Relaxed structures: P4/nmm TaMoN(001) on C2/m TaSb2(001)

12 cells of TaMoN(001) on 6 of TaSb2(001), with [3-20] along [110]; the film is strained by +2.7% and −2.9% in the plane and +0.2% along its normal. The learned potential PET-MAD placed the film on the substrate, for up to three pairs of terminations. DFT then relaxed up to 6 Å on each side of the interface, with the rest of the substrate held and the rest of the film rigid, and the same atoms of each slab alone.

The interface (48 Mo, 48 N, 48 Sb and 72 Ta atoms), relaxed in r2SCAN+rVV10:
216
Lattice="-3.6719 10.2447 0 -11.0156 0 0 0 0 43.2" pbc="T T F"
Sb -9.178 0.469 7.441
Sb -5.506 0.469 7.441
Sb -1.835 0.469 7.441
Sb -11.014 5.591 7.441
Sb -7.343 5.591 7.441
Sb -3.671 5.591 7.441
Sb -11.016 2.632 8.1
Sb -7.344 2.632 8.1
Sb -3.672 2.632 8.1
Sb -12.851 7.755 8.1
Sb -9.18 7.755 8.1
Sb -5.508 7.755 8.1
Ta -9.178 1.653 10.118
Ta -5.506 1.653 10.118
Ta -1.834 1.653 10.118
Ta -11.014 6.775 10.118
Ta -7.342 6.775 10.118
Ta -3.67 6.775 10.118
Sb -9.178 4.572 10.633
Sb -5.506 4.572 10.633
Sb -1.834 4.572 10.633
Sb -11.013 9.694 10.633
Sb -7.342 9.694 10.633
Sb -3.67 9.694 10.633
Sb -11.016 2.345 12.268
Sb -7.344 2.345 12.268
Sb -3.672 2.345 12.268
Sb -12.851 7.468 12.268
Sb -9.18 7.468 12.268
Sb -5.508 7.468 12.268
Ta -9.18 0.152 12.828
Ta -5.508 0.152 12.828
Ta -1.836 0.152 12.828
Ta -11.016 5.275 12.828
Ta -7.344 5.275 12.828
Ta -3.672 5.275 12.828
Sb -9.18 4.383 14.81
Sb -5.508 4.383 14.81
Sb -1.836 4.383 14.81
Sb -11.016 9.506 14.81
Sb -7.344 9.506 14.81
Sb -3.672 9.506 14.81
Sb -9.18 1.639 15.309
Sb -5.508 1.639 15.309
Sb -1.836 1.639 15.309
Sb -11.016 6.762 15.309
Sb -7.344 6.762 15.309
Sb -3.672 6.762 15.309
Ta -11.023 0.73 17.319
Ta -7.377 0.728 17.277
Ta -3.658 0.719 17.319
Ta -12.849 5.859 17.288
Ta -9.177 5.857 17.331
Ta -5.479 5.874 17.324
Sb -7.303 3.692 17.707
Sb -3.628 3.701 17.846
Sb -12.917 8.745 17.838
Sb -9.243 8.784 17.788
Sb -10.982 3.686 17.905
Sb -5.551 8.803 17.91
Sb -9.176 1.51 19.343
Sb -5.52 1.405 19.366
Sb -1.858 1.499 19.476
Sb -3.676 6.529 19.545
Sb -11.021 6.631 19.455
Sb -7.313 6.552 19.462
Ta -5.525 4.224 19.939
Ta -11.147 9.566 19.926
Ta -3.714 9.61 19.949
Ta -1.729 4.458 20.017
Ta -7.637 9.443 20.03
Ta -8.787 4.225 20.062
N -0.306 0.056 22.042
N -7.099 0.828 22.005
N -5.317 3.47 22.046
N -12.525 8.627 22.016
N -9.596 2.664 22.063
N -12.116 4.297 22.094
N -7.862 5.079 22.135
N -8.227 9.408 22.116
N -2.85 1.752 22.228
N -10.142 6.865 22.245
N -5.853 7.718 22.248
Ta -9.209 0.499 22.345
Ta -4.956 1.333 22.333
Ta -7.406 3.03 22.325
N -3.473 5.999 22.336
Ta -11.756 2.156 22.367
Ta -3.25 3.865 22.412
Ta -5.602 5.631 22.422
Ta -12.331 6.511 22.36
Ta -7.976 7.2 22.392
Ta -3.751 8.077 22.37
Ta -10.337 8.912 22.439
Ta -6.083 9.877 22.398
Ta -10.038 4.79 22.483
Mo -0.354 0.044 24.243
Mo -7.108 0.875 24.23
Mo -12.605 8.601 24.237
Mo -2.831 1.742 24.337
Mo -9.569 2.593 24.252
Mo -5.311 3.436 24.27
Mo -12.042 4.297 24.282
Mo -7.758 5.125 24.294
Mo -8.306 9.444 24.274
Mo -3.437 6.022 24.387
Mo -10.178 6.873 24.369
Mo -5.89 7.723 24.36
Mo -9.255 0.465 25.77
Mo -4.983 1.313 25.788
Mo -11.697 2.167 25.788
Mo -7.43 3.004 25.781
Mo -3.141 3.868 25.797
Mo -9.873 4.714 25.794
Mo -5.604 5.564 25.802
Mo -12.317 6.446 25.803
Mo -8.036 7.297 25.798
Mo -3.733 8.177 25.798
Mo -10.484 9.02 25.787
Mo -6.192 9.857 25.796
Ta -0.386 0.034 27.641
Ta -7.118 0.888 27.641
Ta -2.834 1.742 27.641
Ta -9.566 2.595 27.641
Ta -5.282 3.449 27.641
Ta -12.014 4.303 27.641
Ta -7.73 5.157 27.641
Ta -3.446 6.01 27.641
Ta -10.178 6.864 27.641
Ta -5.894 7.718 27.641
Ta -12.626 8.572 27.641
Ta -8.342 9.425 27.641
N -9.261 0.46 27.978
N -4.977 1.313 27.978
N -11.709 2.167 27.978
N -7.425 3.021 27.978
N -3.141 3.875 27.978
N -9.873 4.728 27.978
N -5.589 5.582 27.978
N -12.321 6.436 27.978
N -8.037 7.289 27.978
N -3.753 8.143 27.978
N -10.485 8.997 27.978
N -6.201 9.851 27.978
N -0.386 0.034 29.896
N -7.118 0.887 29.896
N -2.834 1.741 29.896
N -9.566 2.595 29.896
N -5.282 3.448 29.896
N -12.014 4.302 29.896
N -7.73 5.156 29.896
N -3.446 6.01 29.896
N -10.178 6.863 29.896
N -5.894 7.717 29.896
N -12.626 8.571 29.896
N -8.342 9.425 29.896
Ta -9.259 0.461 30.233
Ta -4.976 1.315 30.233
Ta -11.707 2.168 30.233
Ta -7.423 3.022 30.233
Ta -3.14 3.876 30.233
Ta -9.871 4.729 30.233
Ta -5.588 5.583 30.233
Ta -12.319 6.437 30.233
Ta -8.036 7.291 30.233
Ta -3.752 8.144 30.233
Ta -10.483 8.998 30.233
Ta -6.2 9.852 30.233
Mo -0.393 0.029 32.071
Mo -7.124 0.883 32.071
Mo -2.84 1.736 32.071
Mo -9.572 2.59 32.071
Mo -5.288 3.444 32.071
Mo -12.02 4.298 32.071
Mo -7.736 5.151 32.071
Mo -3.452 6.005 32.071
Mo -10.184 6.859 32.071
Mo -5.9 7.713 32.071
Mo -12.632 8.566 32.071
Mo -8.348 9.42 32.071
Mo -9.263 0.456 33.559
Mo -4.979 1.309 33.559
Mo -11.711 2.163 33.559
Mo -7.427 3.017 33.559
Mo -3.143 3.87 33.559
Mo -9.875 4.724 33.559
Mo -5.591 5.578 33.559
Mo -12.323 6.432 33.559
Mo -8.039 7.285 33.559
Mo -3.755 8.139 33.559
Mo -10.487 8.993 33.559
Mo -6.203 9.847 33.559
Ta -0.39 0.029 35.393
Ta -7.122 0.883 35.393
Ta -2.838 1.736 35.393
Ta -9.57 2.59 35.393
Ta -5.286 3.444 35.393
Ta -12.018 4.298 35.393
Ta -7.734 5.151 35.393
Ta -3.45 6.005 35.393
Ta -10.182 6.859 35.393
Ta -5.898 7.713 35.393
Ta -12.63 8.566 35.393
Ta -8.346 9.42 35.393
N -9.264 0.454 35.754
N -4.981 1.308 35.754
N -11.712 2.162 35.754
N -7.429 3.015 35.754
N -3.145 3.869 35.754
N -9.876 4.723 35.754
N -5.593 5.576 35.754
N -12.324 6.43 35.754
N -8.04 7.284 35.754
N -3.757 8.138 35.754
N -10.488 8.991 35.754
N -6.205 9.845 35.754

The strained slab of P4/nmm TaMoN(001) alone (48 Mo, 48 N and 48 Ta atoms), relaxed in r2SCAN+rVV10:
144
Lattice="-3.6719 10.2447 0 -11.0156 0 0 0 0 26.88" pbc="T T F"
N -7.129 0.848 6.607
N -2.845 1.701 6.607
N -9.577 2.555 6.607
N -5.293 3.409 6.607
N -12.025 4.263 6.607
N -7.741 5.116 6.607
N -3.457 5.97 6.607
N -10.189 6.824 6.607
N -5.905 7.678 6.607
N -12.637 8.531 6.607
N -8.353 9.385 6.607
N -4.069 10.239 6.607
Ta -9.271 0.422 6.987
Ta -4.986 1.275 6.987
Ta -11.719 2.129 6.987
Ta -7.434 2.982 6.987
Ta -3.151 3.837 6.987
Ta -9.882 4.69 6.987
Ta -5.599 5.544 6.987
Ta -12.33 6.397 6.987
Ta -8.047 7.251 6.987
Ta -3.762 8.105 6.987
Ta -10.495 8.959 6.987
Ta -6.21 9.812 6.987
Mo -7.129 0.847 8.799
Mo -2.846 1.701 8.799
Mo -9.577 2.555 8.799
Mo -5.294 3.408 8.799
Mo -12.025 4.262 8.799
Mo -7.742 5.116 8.799
Mo -3.458 5.97 8.799
Mo -10.189 6.823 8.799
Mo -5.906 7.677 8.799
Mo -12.637 8.531 8.799
Mo -8.353 9.385 8.799
Mo -4.07 10.238 8.799
Mo -9.271 0.42 10.302
Mo -4.987 1.274 10.302
Mo -11.718 2.128 10.302
Mo -7.435 2.982 10.302
Mo -3.151 3.835 10.302
Mo -9.883 4.689 10.302
Mo -5.599 5.543 10.302
Mo -12.331 6.397 10.302
Mo -8.046 7.25 10.302
Mo -3.763 8.104 10.302
Mo -10.494 8.958 10.302
Mo -6.211 9.812 10.302
Ta -7.129 0.848 12.145
Ta -2.845 1.702 12.145
Ta -9.577 2.556 12.145
Ta -5.293 3.41 12.145
Ta -12.025 4.263 12.145
Ta -7.741 5.117 12.145
Ta -3.457 5.971 12.145
Ta -10.189 6.824 12.145
Ta -5.905 7.678 12.145
Ta -12.637 8.532 12.145
Ta -8.353 9.386 12.145
Ta -4.069 10.239 12.145
N -9.272 0.42 12.482
N -4.988 1.274 12.482
N -11.72 2.128 12.482
N -7.436 2.981 12.482
N -3.152 3.835 12.482
N -9.884 4.689 12.482
N -5.6 5.543 12.482
N -12.332 6.396 12.482
N -8.048 7.25 12.482
N -3.764 8.104 12.482
N -10.496 8.957 12.482
N -6.212 9.811 12.482
N -7.129 0.848 14.4
N -2.845 1.702 14.4
N -9.577 2.555 14.4
N -5.293 3.409 14.4
N -12.025 4.263 14.4
N -7.741 5.116 14.4
N -3.457 5.97 14.4
N -10.189 6.824 14.4
N -5.905 7.678 14.4
N -12.637 8.531 14.4
N -8.353 9.385 14.4
N -4.069 10.239 14.4
Ta -9.271 0.421 14.736
Ta -4.987 1.275 14.736
Ta -11.718 2.129 14.736
Ta -7.434 2.983 14.736
Ta -3.151 3.836 14.736
Ta -9.882 4.69 14.736
Ta -5.599 5.544 14.736
Ta -12.33 6.397 14.736
Ta -8.046 7.251 14.736
Ta -3.763 8.105 14.736
Ta -10.494 8.959 14.736
Ta -6.211 9.812 14.736
Mo -7.135 0.843 16.575
Mo -2.851 1.697 16.575
Mo -9.583 2.551 16.575
Mo -5.299 3.404 16.575
Mo -12.031 4.258 16.575
Mo -7.747 5.112 16.575
Mo -3.463 5.965 16.575
Mo -10.195 6.819 16.575
Mo -5.911 7.673 16.575
Mo -12.643 8.527 16.575
Mo -8.359 9.38 16.575
Mo -4.075 10.234 16.575
Mo -9.274 0.416 18.064
Mo -4.99 1.27 18.064
Mo -11.722 2.123 18.064
Mo -7.438 2.977 18.064
Mo -3.154 3.831 18.064
Mo -9.886 4.685 18.064
Mo -5.602 5.538 18.064
Mo -12.334 6.392 18.064
Mo -8.05 7.246 18.064
Mo -3.766 8.1 18.064
Mo -10.498 8.953 18.064
Mo -6.214 9.807 18.064
Ta -7.133 0.843 19.897
Ta -2.849 1.697 19.897
Ta -9.581 2.551 19.897
Ta -5.297 3.404 19.897
Ta -12.029 4.258 19.897
Ta -7.745 5.112 19.897
Ta -3.461 5.966 19.897
Ta -10.193 6.819 19.897
Ta -5.909 7.673 19.897
Ta -12.641 8.527 19.897
Ta -8.357 9.38 19.897
Ta -4.073 10.234 19.897
N -9.275 0.414 20.258
N -4.992 1.268 20.258
N -11.723 2.122 20.258
N -7.44 2.976 20.258
N -3.156 3.829 20.258
N -9.887 4.683 20.258
N -5.604 5.537 20.258
N -12.335 6.391 20.258
N -8.052 7.244 20.258
N -3.768 8.098 20.258
N -10.499 8.952 20.258
N -6.216 9.806 20.258

The interface (48 Mo, 48 N, 48 Sb and 72 Ta atoms), relaxed in r2SCAN+rVV10:
216
Lattice="-3.6719 10.2447 0 -11.0156 0 0 0 0 43.2" pbc="T T F"
Sb -11.014 1.303 6.667
Sb -7.342 1.303 6.667
Sb -3.671 1.303 6.667
Sb -12.85 6.425 6.667
Sb -9.178 6.425 6.667
Sb -5.506 6.425 6.667
Ta -9.18 1.649 8.725
Ta -5.508 1.649 8.725
Ta -1.837 1.649 8.725
Ta -11.016 6.771 8.725
Ta -7.344 6.771 8.725
Ta -3.672 6.771 8.725
Sb -9.18 4.496 9.004
Sb -5.508 4.496 9.004
Sb -1.837 4.496 9.004
Sb -11.016 9.619 9.004
Sb -7.344 9.619 9.004
Sb -3.672 9.619 9.004
Sb -11.016 2.377 10.793
Sb -7.344 2.377 10.793
Sb -3.672 2.377 10.793
Sb -12.852 7.5 10.793
Sb -9.18 7.5 10.793
Sb -5.508 7.5 10.793
Ta -9.18 0.149 11.247
Ta -5.508 0.149 11.247
Ta -1.836 0.149 11.247
Ta -11.016 5.271 11.247
Ta -7.344 5.271 11.247
Ta -3.672 5.271 11.247
Sb -9.18 4.383 13.244
Sb -5.508 4.383 13.244
Sb -1.836 4.383 13.244
Sb -11.016 9.506 13.244
Sb -7.344 9.506 13.244
Sb -3.672 9.506 13.244
Sb -9.18 1.639 13.743
Sb -5.508 1.639 13.743
Sb -1.836 1.639 13.743
Sb -11.016 6.762 13.743
Sb -7.344 6.762 13.743
Sb -3.672 6.762 13.743
Ta -11.029 0.733 15.737
Ta -7.346 0.75 15.74
Ta -3.666 0.76 15.71
Ta -5.517 5.885 15.743
Ta -9.139 5.846 15.783
Ta -12.876 5.855 15.754
Sb -3.723 3.682 16.224
Sb -9.133 8.796 16.196
Sb -10.986 3.669 16.308
Sb -7.307 3.682 16.283
Sb -12.882 8.797 16.265
Sb -5.543 8.807 16.274
Sb -9.203 1.512 17.912
Sb -5.491 1.466 17.86
Sb -1.866 1.469 17.892
Sb -3.699 6.6 17.93
Sb -10.996 6.665 17.881
Sb -7.314 6.558 17.963
Ta -1.92 4.403 18.284
Ta -10.943 9.523 18.27
Ta -7.429 9.481 18.421
Ta -3.725 9.515 18.391
Ta -5.467 4.313 18.477
Ta -9.091 4.356 18.465
Sb -7.29 3.236 20.291
Sb -3.536 3.487 20.322
Sb -11.152 5.035 20.31
Sb -9.29 8.735 20.323
Sb -12.74 9.828 20.311
Sb -5.516 9.197 20.387
N -6.632 0.293 22.928
N -11.538 3.653 22.92
N -2.937 5.429 22.922
N -12.132 7.948 22.909
N -2.352 1.126 22.958
N -9.118 1.985 22.951
N -4.844 2.81 22.979
N -7.234 4.584 22.976
N -9.647 6.256 22.971
N -5.395 7.084 22.966
N -7.819 8.817 23.006
N -3.568 9.667 23.002
Ta -6.959 2.419 23.141
Ta -2.71 3.255 23.125
Ta -11.799 5.822 23.142
Ta -9.961 8.393 23.137
Ta -4.497 0.702 23.24
Ta -9.379 4.121 23.218
Ta -5.074 4.961 23.195
Ta -5.697 9.232 23.192
Ta -12.451 10.095 23.162
Ta -11.237 1.561 23.28
Ta -7.54 6.684 23.285
Ta -3.248 7.522 23.262
Mo -6.637 0.275 25.09
Mo -2.35 1.138 25.114
Mo -9.069 1.985 25.1
Mo -4.797 2.843 25.106
Mo -11.533 3.705 25.082
Mo -7.237 4.537 25.112
Mo -2.947 5.389 25.081
Mo -9.698 6.259 25.108
Mo -5.398 7.104 25.119
Mo -12.124 7.963 25.083
Mo -7.854 8.82 25.132
Mo -3.564 9.667 25.132
Mo -4.49 0.709 26.595
Mo -11.217 1.565 26.592
Mo -6.935 2.408 26.6
Mo -2.647 3.271 26.598
Mo -9.386 4.119 26.592
Mo -5.094 4.972 26.597
Mo -11.833 5.829 26.595
Mo -7.547 6.678 26.597
Mo -3.255 7.531 26.591
Mo -10.002 8.39 26.599
Mo -5.71 9.245 26.606
Mo -12.437 10.095 26.598
Ta -6.628 0.279 28.443
Ta -2.344 1.132 28.443
Ta -9.076 1.986 28.443
Ta -4.792 2.84 28.443
Ta -11.524 3.693 28.443
Ta -7.24 4.547 28.443
Ta -2.956 5.401 28.443
Ta -9.688 6.255 28.443
Ta -5.404 7.108 28.443
Ta -12.136 7.962 28.443
Ta -7.852 8.816 28.443
Ta -3.568 9.669 28.443
N -4.487 0.704 28.78
N -11.219 1.558 28.78
N -6.935 2.412 28.78
N -2.651 3.265 28.78
N -9.383 4.119 28.78
N -5.099 4.973 28.78
N -11.831 5.826 28.78
N -7.547 6.68 28.78
N -3.263 7.534 28.78
N -9.995 8.388 28.78
N -5.711 9.241 28.78
N -12.443 10.095 28.78
N -6.628 0.278 30.698
N -2.345 1.132 30.698
N -9.076 1.985 30.698
N -4.793 2.839 30.698
N -11.524 3.693 30.698
N -7.24 4.546 30.698
N -2.957 5.4 30.698
N -9.688 6.254 30.698
N -5.404 7.108 30.698
N -12.136 7.962 30.698
N -7.852 8.815 30.698
N -3.569 9.669 30.698
Ta -4.486 0.705 31.035
Ta -11.218 1.559 31.035
Ta -6.934 2.413 31.035
Ta -2.65 3.266 31.035
Ta -9.382 4.12 31.035
Ta -5.098 4.974 31.035
Ta -11.83 5.828 31.035
Ta -7.546 6.681 31.035
Ta -3.262 7.535 31.035
Ta -9.994 8.389 31.035
Ta -5.71 9.242 31.035
Ta -12.442 10.096 31.035
Mo -6.635 0.273 32.873
Mo -2.351 1.127 32.873
Mo -9.082 1.981 32.873
Mo -4.799 2.834 32.873
Mo -11.53 3.688 32.873
Mo -7.247 4.542 32.873
Mo -2.963 5.396 32.873
Mo -9.694 6.249 32.873
Mo -5.411 7.103 32.873
Mo -12.142 7.957 32.873
Mo -7.859 8.811 32.873
Mo -3.575 9.664 32.873
Mo -4.49 0.7 34.362
Mo -11.221 1.554 34.362
Mo -6.937 2.407 34.362
Mo -2.654 3.261 34.362
Mo -9.385 4.115 34.362
Mo -5.102 4.968 34.362
Mo -11.833 5.822 34.362
Mo -7.55 6.676 34.362
Mo -3.266 7.53 34.362
Mo -9.997 8.383 34.362
Mo -5.713 9.237 34.362
Mo -12.445 10.091 34.362
Ta -6.632 0.273 36.195
Ta -2.349 1.127 36.195
Ta -9.08 1.981 36.195
Ta -4.796 2.834 36.195
Ta -11.528 3.688 36.195
Ta -7.244 4.542 36.195
Ta -2.961 5.396 36.195
Ta -9.692 6.249 36.195
Ta -5.408 7.103 36.195
Ta -12.14 7.957 36.195
Ta -7.856 8.811 36.195
Ta -3.572 9.664 36.195
N -4.491 0.698 36.556
N -11.223 1.552 36.556
N -6.939 2.406 36.556
N -2.655 3.26 36.556
N -9.387 4.113 36.556
N -5.103 4.967 36.556
N -11.835 5.821 36.556
N -7.551 6.675 36.556
N -3.267 7.528 36.556
N -9.999 8.382 36.556
N -5.715 9.236 36.556
N -12.447 10.089 36.556

The interface (48 Mo, 48 N, 48 Sb and 72 Ta atoms), relaxed in r2SCAN+rVV10:
216
Lattice="-3.6719 10.2447 0 -11.0156 0 0 0 0 43.2" pbc="T T F"
Sb -9.181 0.314 7.425
Sb -5.509 0.314 7.425
Sb -1.837 0.314 7.425
Sb -11.017 5.436 7.425
Sb -7.345 5.436 7.425
Sb -3.673 5.436 7.425
Ta -11.015 2.458 7.453
Ta -7.343 2.458 7.453
Ta -3.671 2.458 7.453
Ta -12.851 7.58 7.453
Ta -9.179 7.58 7.453
Ta -5.507 7.58 7.453
Sb -9.18 3.296 9.377
Sb -5.508 3.296 9.377
Sb -1.836 3.296 9.377
Sb -11.016 8.418 9.377
Sb -7.344 8.418 9.377
Sb -3.672 8.418 9.377
Ta -11.015 1.05 9.819
Ta -7.344 1.05 9.819
Ta -3.672 1.05 9.819
Ta -12.851 6.173 9.819
Ta -9.18 6.173 9.819
Ta -5.508 6.173 9.819
Sb -9.18 0.161 11.826
Sb -5.508 0.161 11.826
Sb -1.836 0.161 11.826
Sb -11.016 5.284 11.826
Sb -7.344 5.284 11.826
Sb -3.672 5.284 11.826
Sb -11.016 2.539 12.325
Sb -7.344 2.539 12.325
Sb -3.672 2.539 12.325
Sb -12.851 7.662 12.325
Sb -9.18 7.662 12.325
Sb -5.508 7.662 12.325
Ta -9.18 1.648 14.307
Ta -5.508 1.648 14.307
Ta -1.836 1.648 14.307
Ta -11.016 6.771 14.307
Ta -7.344 6.771 14.307
Ta -3.672 6.771 14.307
Sb -9.16 4.579 14.81
Sb -5.436 4.57 14.809
Sb -1.85 4.581 14.84
Sb -11.039 9.699 14.868
Sb -7.358 9.709 14.909
Sb -3.709 9.72 14.911
Sb -7.342 2.348 16.413
Sb -3.709 2.332 16.49
Sb -11.062 2.378 16.46
Sb -12.866 7.498 16.459
Sb -9.146 7.457 16.463
Sb -5.472 7.484 16.493
Ta -11.013 5.304 16.929
Ta -7.186 5.259 16.921
Ta -9.259 0.218 17.048
Ta -5.625 0.097 17.081
Ta -1.923 0.161 17.14
Ta -3.601 5.281 17.06
Sb -9.057 4.41 18.676
Sb -11.288 9.273 18.945
Sb -5.314 4.189 19.029
Sb -1.636 4.477 19.083
Sb -7.564 9.46 19.183
Sb -3.746 9.691 19.248
Sb -2.138 1.619 19.511
Sb -9.121 1.825 19.514
Sb -10.673 6.593 19.53
Sb -6.191 1.406 19.574
Sb -7.044 6.422 19.559
Sb -3.757 6.712 19.562
N -8.923 0.534 22.219
N -4.618 1.444 22.215
N -11.38 2.277 22.174
N -7.107 3.142 22.174
N -2.851 3.975 22.175
N -9.578 4.803 22.159
N -12.051 6.546 22.215
N -7.743 7.416 22.238
N -3.428 8.259 22.248
N -10.151 9.093 22.188
N -5.875 9.932 22.192
N -5.3 5.688 22.257
Ta -0.08 0.106 22.392
Ta -6.733 1.004 22.421
Ta -2.505 1.835 22.405
Ta -9.251 2.652 22.396
Ta -4.975 3.581 22.434
Ta -11.73 4.405 22.408
Ta -7.435 5.295 22.387
Ta -3.162 6.14 22.401
Ta -9.911 6.939 22.41
Ta -8.005 9.525 22.378
Ta -5.582 7.811 22.488
Ta -12.277 8.701 22.464
Mo -8.95 0.566 24.346
Mo -4.657 1.414 24.342
Mo -11.394 2.27 24.318
Mo -7.117 3.124 24.325
Mo -2.828 3.977 24.328
Mo -9.563 4.828 24.315
Mo -12.012 6.531 24.341
Mo -10.163 9.098 24.335
Mo -5.886 9.964 24.334
Mo -5.284 5.678 24.366
Mo -7.736 7.393 24.352
Mo -3.439 8.248 24.362
Mo -0.075 0.143 25.83
Mo -6.81 0.989 25.826
Mo -2.519 1.846 25.826
Mo -9.256 2.702 25.823
Mo -4.973 3.543 25.825
Mo -11.701 4.401 25.821
Mo -7.429 5.249 25.828
Mo -3.135 6.104 25.833
Mo -9.867 6.962 25.827
Mo -5.586 7.824 25.83
Mo -12.313 8.67 25.826
Mo -8.032 9.53 25.83
Ta -8.95 0.562 27.674
Ta -4.666 1.415 27.674
Ta -11.398 2.269 27.674
Ta -7.114 3.123 27.674
Ta -2.83 3.977 27.674
Ta -9.562 4.83 27.674
Ta -5.278 5.684 27.674
Ta -12.009 6.538 27.674
Ta -7.726 7.391 27.674
Ta -3.442 8.245 27.674
Ta -10.174 9.099 27.674
Ta -5.89 9.953 27.674
N -0.077 0.134 28.011
N -6.809 0.987 28.011
N -2.525 1.841 28.011
N -9.257 2.695 28.011
N -4.973 3.548 28.011
N -11.704 4.402 28.011
N -7.42 5.256 28.011
N -3.137 6.11 28.011
N -9.868 6.963 28.011
N -5.585 7.817 28.011
N -12.316 8.671 28.011
N -8.033 9.524 28.011
N -8.95 0.561 29.929
N -4.666 1.415 29.929
N -11.398 2.268 29.929
N -7.114 3.122 29.929
N -2.83 3.976 29.929
N -9.562 4.83 29.929
N -5.278 5.683 29.929
N -12.01 6.537 29.929
N -7.726 7.391 29.929
N -3.442 8.245 29.929
N -10.174 9.098 29.929
N -5.89 9.952 29.929
Ta -0.076 0.135 30.266
Ta -6.807 0.988 30.266
Ta -2.523 1.842 30.266
Ta -9.255 2.696 30.266
Ta -4.971 3.55 30.266
Ta -11.703 4.403 30.266
Ta -7.419 5.257 30.266
Ta -3.135 6.111 30.266
Ta -9.867 6.965 30.266
Ta -5.583 7.818 30.266
Ta -12.315 8.672 30.266
Ta -8.031 9.526 30.266
Mo -8.956 0.556 32.104
Mo -4.672 1.41 32.104
Mo -11.404 2.264 32.104
Mo -7.12 3.118 32.104
Mo -2.836 3.971 32.104
Mo -9.568 4.825 32.104
Mo -5.284 5.679 32.104
Mo -12.016 6.533 32.104
Mo -7.732 7.386 32.104
Mo -3.448 8.24 32.104
Mo -10.18 9.094 32.104
Mo -5.896 9.947 32.104
Mo -0.079 0.129 33.593
Mo -6.811 0.983 33.593
Mo -2.527 1.837 33.593
Mo -9.259 2.691 33.593
Mo -4.975 3.544 33.593
Mo -11.707 4.398 33.593
Mo -7.423 5.252 33.593
Mo -3.139 6.105 33.593
Mo -9.871 6.959 33.593
Mo -5.587 7.813 33.593
Mo -12.319 8.667 33.593
Mo -8.035 9.52 33.593
Ta -8.954 0.556 35.426
Ta -4.67 1.41 35.426
Ta -11.402 2.264 35.426
Ta -7.118 3.118 35.426
Ta -2.834 3.971 35.426
Ta -9.566 4.825 35.426
Ta -5.282 5.679 35.426
Ta -12.014 6.533 35.426
Ta -7.73 7.386 35.426
Ta -3.446 8.24 35.426
Ta -10.178 9.094 35.426
Ta -5.894 9.947 35.426
N -0.081 0.128 35.787
N -6.812 0.982 35.787
N -2.529 1.835 35.787
N -9.26 2.689 35.787
N -4.976 3.543 35.787
N -11.708 4.396 35.787
N -7.424 5.25 35.787
N -3.14 6.104 35.787
N -9.872 6.958 35.787
N -5.588 7.811 35.787
N -12.32 8.665 35.787
N -8.036 9.519 35.787
